Relaxed structures: R-3c Ga2O3(0001) on Pna21 LiB3O5(210)

4 cells of Ga2O3(0001) on 1 of LiB3O5(210), with [1-210] along [001]; the film is strained by +3.7% and −2.5% in the plane and −0.2% along its normal. The learned potential PET-MAD placed the film on the substrate, for up to three pairs of terminations. DFT then relaxed up to 6 Å on each side of the interface, with the rest of the substrate held and the rest of the film rigid, and the same atoms of each slab alone.

The interface (60 B, 64 Ga, 20 Li and 196 O atoms), relaxed in r2SCAN+rVV10:
340
Lattice="5.168 0 0 0 16.8438 0 0 0 50.4" pbc="T T F"
O 3.426 4.439 7.524
O 3.612 12.521 7.624
O 3.729 10.163 7.922
B 3.021 11.357 7.99
B 4.296 5.191 8.075
O 4.196 6.616 8.238
Li 2.205 3.396 8.361
O 0.193 13.895 8.49
O 1.8 11.367 8.626
O 0.332 4.688 8.735
B 4.428 12.935 8.664
Li 0.549 16.655 8.718
O 5.082 1.694 8.757
B 3.617 9.381 9.018
O 3.767 16.631 9.038
B 3.923 1.159 9.088
B 4.987 7.312 9.059
O 2.139 14.933 9.11
B 1.214 5.454 9.446
B 1.195 14.037 9.429
O 4.648 8.595 9.463
O 2.824 1.942 9.574
O 1.006 6.825 9.6
B 1.694 10.603 9.76
O 2.526 9.473 9.868
O 4.312 12.275 9.859
B 2.829 15.93 9.883
Li 4.977 3.137 9.999
O 2.229 4.81 10.027
B 1.88 1.34 10.411
O 1.772 16.823 10.405
O 1.193 13.324 10.611
Li 2.338 7.727 10.831
O 0.891 10.914 10.789
B 0.207 12.279 10.849
O 3.556 15.333 11.044
O 1.12 2.1 11.265
B 2.856 5.01 11.301
O 3.618 6.305 11.315
O 3.818 3.918 11.527
Li 5.092 9.418 11.535
O 4.454 0.597 11.709
B 4.419 16.096 11.771
Li 2.527 13.986 12.005
O 0.163 7.608 12.244
O 4.805 12.433 12.189
B 0.321 1.435 12.31
O 1.818 5.117 12.322
B 4.416 6.551 12.387
O 0.155 15.417 12.6
B 3.802 3.242 12.693
O 2.232 8.499 12.683
O 3.807 10.304 12.652
B 3.802 11.661 12.695
O 4.816 2.445 13.15
B 1.218 7.702 13.139
B 1.218 16.127 13.137
O 1.223 0.64 13.181
O 2.729 12.377 13.215
B 1.827 4.379 13.444
O 4.386 5.855 13.536
B 2.857 9.536 13.5
O 2.729 3.32 13.575
O 2.232 15.325 13.587
Li 5.16 13.816 13.772
O 1.802 10.372 14.076
B 1.827 11.721 14.056
Li 2.576 1.51 14.349
O 1.223 7.041 14.325
O 1.026 4.643 14.516
B 0.273 5.919 14.548
O 3.61 8.908 14.611
O 1.026 12.504 14.834
B 2.857 15.493 14.896
O 3.61 16.768 14.928
Li 5.16 3.058 15.095
O 3.807 14.371 15.119
B 4.411 9.691 15.388
O 4.386 11.04 15.369
Li 2.576 7.596 15.672
O 0.145 1.248 15.87
O 4.816 6.086 15.858
B 0.273 11.876 15.945
O 1.802 15.557 15.909
B 4.411 0.189 16
O 0.145 9.035 16.229
O 2.232 2.123 16.295
O 3.807 3.928 16.264
B 3.802 5.285 16.307
B 3.802 13.71 16.305
B 1.218 9.751 16.749
B 1.218 1.326 16.751
O 2.729 6.001 16.827
O 1.223 11.107 16.792
O 4.816 12.913 16.762
B 2.857 3.16 17.112
B 1.827 14.847 17.056
O 4.386 16.323 17.147
O 2.232 8.95 17.198
O 2.729 13.788 17.186
Li 5.16 7.44 17.384
O 1.802 3.996 17.687
B 1.827 5.345 17.668
O 1.223 0.665 17.937
Li 2.576 11.977 17.961
O 1.026 15.111 18.128
O 3.61 2.532 18.222
B 0.273 16.387 18.16
O 1.026 6.128 18.446
B 2.857 9.117 18.508
O 3.61 10.393 18.54
O 3.807 7.995 18.731
Li 5.16 13.526 18.707
B 4.411 3.315 19
O 4.386 4.664 18.981
Li 2.576 1.22 19.284
O 1.802 9.181 19.521
O 0.145 11.716 19.482
O 4.816 16.554 19.47
B 0.273 5.5 19.556
B 4.411 10.657 19.612
O 0.145 2.659 19.841
B 3.802 7.334 19.917
O 2.232 12.591 19.907
O 3.807 14.396 19.876
B 3.802 15.753 19.919
B 1.212 3.363 20.375
O 1.233 4.725 20.387
O 4.798 6.518 20.381
B 1.216 11.801 20.371
O 2.75 16.471 20.494
B 1.834 8.481 20.667
O 4.432 9.86 20.678
O 2.237 2.582 20.837
O 2.728 7.406 20.797
B 2.876 13.628 20.762
Li 5.137 1.004 21.067
Li 2.786 5.465 21.267
O 1.825 14.46 21.346
B 1.858 15.807 21.359
O 1.206 11.126 21.546
B 0.247 10.018 21.73
O 1.052 8.74 21.754
O 3.638 13.001 21.872
B 2.889 2.747 22.148
O 3.731 3.994 22.08
Li 0.029 7.166 22.247
O 1.055 16.58 22.157
O 3.786 1.617 22.436
B 4.459 13.76 22.677
O 4.41 15.115 22.668
O 4.668 10.208 22.926
O 0.294 5.364 23.016
O 1.832 2.902 23.145
Li 2.468 11.801 23.09
B 4.451 4.38 23.165
B 0.263 15.955 23.277
O 2.541 5.977 23.445
O 3.826 7.999 23.401
B 3.788 9.411 23.51
O 0.194 13.128 23.528
B 3.751 0.981 23.649
B 2.714 7.291 23.799
B 1.378 5.311 23.869
O 4.75 0.154 24.099
O 2.704 9.994 24.144
B 1.203 13.858 24.165
O 1.172 15.23 24.174
B 1.731 2.168 24.289
O 4.257 3.854 24.391
O 2.675 1.166 24.512
O 1.695 7.859 24.463
B 1.646 9.238 24.638
O 2.211 13.111 24.707
O 1.328 4.688 25.062
O 0.751 2.401 25.23
O 0.552 9.752 25.174
B 0.126 3.796 25.391
Li 2.648 16.036 25.668
Li 0.231 11.554 25.826
Ga 0.178 0.557 26.539
Ga 2.7 13.088 26.54
O 4.66 4.385 26.633
Ga 2.773 4.614 26.634
Ga 0.221 8.896 26.817
O 4.504 13.011 26.939
O 4.328 15.907 26.893
O 1.918 0.366 27.087
O 4.447 7.366 27.056
O 1.724 11.653 27.145
O 1.853 14.628 27.08
O 1.975 6.136 27.156
O 2.013 8.792 27.214
O 4.462 1.926 27.289
O 1.855 3.24 27.325
O 4.452 10.406 27.269
Ga 0.077 14.525 27.839
Ga 2.763 1.792 28.045
Ga 0.273 6.068 27.982
Ga 2.722 10.314 28.04
Ga 2.825 7.437 28.326
Ga 2.631 15.827 28.416
Ga 0.201 3.121 28.505
Ga 0.125 11.654 28.489
O 3.776 5.955 29.197
O 3.697 14.459 29.238
O 0.908 4.71 29.325
O 0.899 13.177 29.323
O 0.867 15.735 29.288
O 3.464 0.463 29.375
O 1.173 1.776 29.408
O 3.586 3.096 29.395
O 0.971 7.296 29.358
O 3.547 8.911 29.393
O 1.148 10.268 29.387
O 3.515 11.554 29.381
Ga 2.763 4.634 30.147
Ga 2.701 13.082 30.148
Ga 0.098 0.393 30.168
Ga 0.158 8.835 30.173
Ga 0.16 14.4 30.717
Ga 2.736 1.759 30.803
Ga 0.199 5.99 30.757
Ga 2.76 10.195 30.788
O 1.987 5.869 31.536
O 1.955 14.311 31.529
O 1.711 0.375 31.596
O 4.53 1.655 31.576
O 1.959 3.318 31.584
O 4.328 4.615 31.573
O 4.545 7.503 31.585
O 1.726 8.808 31.59
O 4.54 10.08 31.583
O 1.955 11.743 31.591
O 4.308 13.033 31.564
O 4.537 15.93 31.569
Ga 0.17 3.202 32.387
Ga 2.754 7.413 32.387
Ga 0.17 11.624 32.387
Ga 2.754 15.835 32.387
Ga 0.142 0.353 32.978
Ga 2.726 4.564 32.978
Ga 0.142 8.775 32.978
Ga 2.726 12.986 32.978
O 3.518 0.25 33.79
O 0.932 1.898 33.806
O 3.753 3.18 33.796
O 0.934 4.461 33.79
O 3.516 6.109 33.806
O 1.169 7.391 33.796
O 3.518 8.672 33.79
O 0.932 10.32 33.806
O 3.753 11.602 33.796
O 0.934 12.883 33.79
O 3.516 14.531 33.806
O 1.169 15.813 33.796
Ga 2.728 1.798 34.615
Ga 0.144 6.009 34.615
Ga 2.728 10.22 34.615
Ga 0.144 14.431 34.615
Ga 0.171 3.162 35.207
Ga 2.754 7.373 35.207
Ga 0.171 11.583 35.207
Ga 2.754 15.794 35.207
O 1.962 0.494 36.034
O 4.313 1.782 36.031
O 1.965 3.062 36.019
O 4.546 4.705 36.034
O 1.729 5.993 36.031
O 4.549 7.273 36.019
O 1.962 8.916 36.034
O 4.313 10.204 36.031
O 1.965 11.484 36.019
O 4.546 13.127 36.034
O 1.729 14.415 36.031
O 4.549 15.695 36.019
Ga 0.17 0.395 36.851
Ga 2.754 4.606 36.851
Ga 0.17 8.817 36.851
Ga 2.754 13.028 36.851
Ga 2.726 1.757 37.442
Ga 0.142 5.968 37.442
Ga 2.726 10.178 37.442
Ga 0.142 14.389 37.442
O 3.753 0.373 38.26
O 0.934 1.654 38.254
O 3.516 3.301 38.27
O 1.169 4.584 38.26
O 3.518 5.865 38.254
O 0.932 7.513 38.27
O 3.753 8.795 38.26
O 0.934 10.076 38.254
O 3.516 11.723 38.27
O 1.169 13.005 38.26
O 3.518 14.287 38.254
O 0.932 15.934 38.27
Ga 0.139 3.195 39.087
Ga 2.723 7.406 39.087
Ga 0.139 11.617 39.087
Ga 2.723 15.828 39.087
Ga 0.168 0.337 39.654
Ga 2.752 4.548 39.654
Ga 0.168 8.759 39.654
Ga 2.752 12.97 39.654
O 1.956 0.261 40.491
O 4.538 1.861 40.509
O 1.765 3.163 40.527
O 4.54 4.471 40.491
O 1.954 6.072 40.509
O 4.349 7.374 40.527
O 1.956 8.682 40.491
O 4.538 10.283 40.509
O 1.765 11.585 40.527
O 4.54 12.893 40.491
O 1.954 14.493 40.509
O 4.349 15.796 40.527
Ga 2.718 1.766 41.507
Ga 0.134 5.977 41.507
Ga 2.718 10.188 41.507
Ga 0.134 14.399 41.507
Ga 0.12 3.144 41.862
Ga 2.704 7.356 41.862
Ga 0.12 11.566 41.862
Ga 2.704 15.777 41.862
O 3.475 0.411 42.745
O 1.099 1.799 42.746
O 3.585 3.04 42.723
O 0.891 4.622 42.745
O 3.683 6.01 42.746
O 1.001 7.251 42.723
O 3.475 8.833 42.745
O 1.099 10.221 42.746
O 3.585 11.462 42.723
O 0.891 13.044 42.745
O 3.683 14.432 42.746
O 1.001 15.673 42.723
Ga 0.082 0.343 42.855
Ga 2.666 4.554 42.855
Ga 0.082 8.765 42.855
Ga 2.666 12.976 42.855

The strained slab of R-3c Ga2O3(0001) alone (64 Ga and 96 O atoms), relaxed in r2SCAN+rVV10:
160
Lattice="5.168 0 0 0 16.8438 0 0 0 30.24" pbc="T T F"
Ga 0.239 0.41 7.233
Ga 2.823 4.621 7.233
Ga 0.239 8.832 7.233
Ga 2.823 13.043 7.233
O 2.015 0.342 7.295
O 4.485 1.924 7.317
O 1.805 3.165 7.3
O 4.599 4.553 7.295
O 1.901 6.134 7.317
O 4.389 7.376 7.3
O 2.015 8.764 7.295
O 4.484 10.345 7.317
O 1.805 11.587 7.301
O 4.599 12.975 7.296
O 1.901 14.556 7.317
O 4.389 15.799 7.301
Ga 2.786 1.818 8.175
Ga 0.201 6.029 8.175
Ga 2.786 10.24 8.175
Ga 0.202 14.451 8.175
Ga 0.186 3.198 8.53
Ga 2.77 7.409 8.53
Ga 0.186 11.619 8.53
Ga 2.77 15.831 8.53
O 3.533 0.492 9.549
O 1.134 1.797 9.507
O 3.533 3.105 9.527
O 0.95 4.704 9.549
O 3.718 6.008 9.507
O 0.95 7.316 9.527
O 3.533 8.914 9.55
O 1.134 10.219 9.507
O 3.533 11.527 9.526
O 0.949 13.125 9.549
O 3.718 14.43 9.507
O 0.949 15.738 9.527
Ga 0.153 0.415 10.394
Ga 2.737 4.626 10.394
Ga 0.153 8.837 10.394
Ga 2.737 13.048 10.394
Ga 2.765 1.766 10.945
Ga 0.181 5.976 10.945
Ga 2.765 10.187 10.945
Ga 0.182 14.398 10.945
O 1.734 0.388 11.773
O 4.544 1.66 11.771
O 1.969 3.3 11.784
O 4.318 4.599 11.774
O 1.96 5.871 11.77
O 4.553 7.511 11.784
O 1.734 8.809 11.773
O 4.545 10.082 11.77
O 1.969 11.722 11.783
O 4.319 13.021 11.773
O 1.961 14.293 11.771
O 4.553 15.932 11.784
Ga 0.175 3.199 12.59
Ga 2.759 7.41 12.59
Ga 0.175 11.621 12.59
Ga 2.759 15.832 12.59
Ga 0.146 0.35 13.182
Ga 2.73 4.561 13.182
Ga 0.146 8.771 13.182
Ga 2.73 12.982 13.182
O 3.522 0.247 13.993
O 0.936 1.895 14.01
O 3.757 3.177 13.999
O 0.939 4.458 13.993
O 3.52 6.106 14.01
O 1.173 7.388 13.999
O 3.522 8.669 13.993
O 0.936 10.316 14.01
O 3.757 11.599 13.999
O 0.939 12.88 13.993
O 3.52 14.527 14.01
O 1.173 15.809 13.999
Ga 2.732 1.794 14.819
Ga 0.148 6.005 14.819
Ga 2.732 10.216 14.819
Ga 0.148 14.427 14.819
Ga 0.175 3.158 15.411
Ga 2.759 7.369 15.411
Ga 0.175 11.58 15.411
Ga 2.759 15.791 15.411
O 1.967 0.491 16.238
O 4.318 1.778 16.235
O 1.97 3.059 16.223
O 4.551 4.702 16.238
O 1.734 5.989 16.235
O 4.554 7.27 16.223
O 1.967 8.913 16.238
O 4.318 10.2 16.235
O 1.97 11.481 16.223
O 4.551 13.123 16.238
O 1.734 14.411 16.235
O 4.554 15.691 16.223
Ga 0.175 0.392 17.054
Ga 2.759 4.603 17.054
Ga 0.175 8.813 17.054
Ga 2.759 13.024 17.054
Ga 2.73 1.753 17.646
Ga 0.146 5.964 17.646
Ga 2.73 10.175 17.646
Ga 0.146 14.386 17.646
O 3.757 0.369 18.464
O 0.939 1.651 18.458
O 3.52 3.298 18.474
O 1.173 4.58 18.464
O 3.522 5.862 18.458
O 0.936 7.509 18.474
O 3.757 8.791 18.464
O 0.939 10.073 18.458
O 3.52 11.72 18.474
O 1.173 13.002 18.464
O 3.522 14.284 18.458
O 0.936 15.931 18.474
Ga 0.143 3.192 19.291
Ga 2.727 7.403 19.291
Ga 0.143 11.614 19.291
Ga 2.727 15.825 19.291
Ga 0.173 0.333 19.858
Ga 2.757 4.544 19.858
Ga 0.173 8.755 19.858
Ga 2.757 12.966 19.858
O 1.961 0.257 20.694
O 4.542 1.857 20.713
O 1.77 3.16 20.731
O 4.545 4.468 20.694
O 1.958 6.068 20.713
O 4.354 7.371 20.731
O 1.961 8.679 20.694
O 4.542 10.279 20.713
O 1.77 11.582 20.731
O 4.545 12.89 20.694
O 1.958 14.49 20.713
O 4.354 15.793 20.731
Ga 2.722 1.763 21.711
Ga 0.138 5.974 21.711
Ga 2.722 10.185 21.711
Ga 0.138 14.396 21.711
Ga 0.124 3.141 22.065
Ga 2.708 7.352 22.065
Ga 0.124 11.563 22.065
Ga 2.708 15.774 22.065
O 3.48 0.408 22.948
O 1.103 1.796 22.949
O 3.59 3.037 22.926
O 0.896 4.619 22.948
O 3.687 6.006 22.949
O 1.006 7.248 22.926
O 3.48 8.83 22.948
O 1.103 10.217 22.949
O 3.59 11.459 22.926
O 0.896 13.041 22.948
O 3.687 14.428 22.949
O 1.006 15.67 22.926
Ga 0.087 0.34 23.058
Ga 2.671 4.551 23.058
Ga 0.087 8.761 23.058
Ga 2.671 12.972 23.058
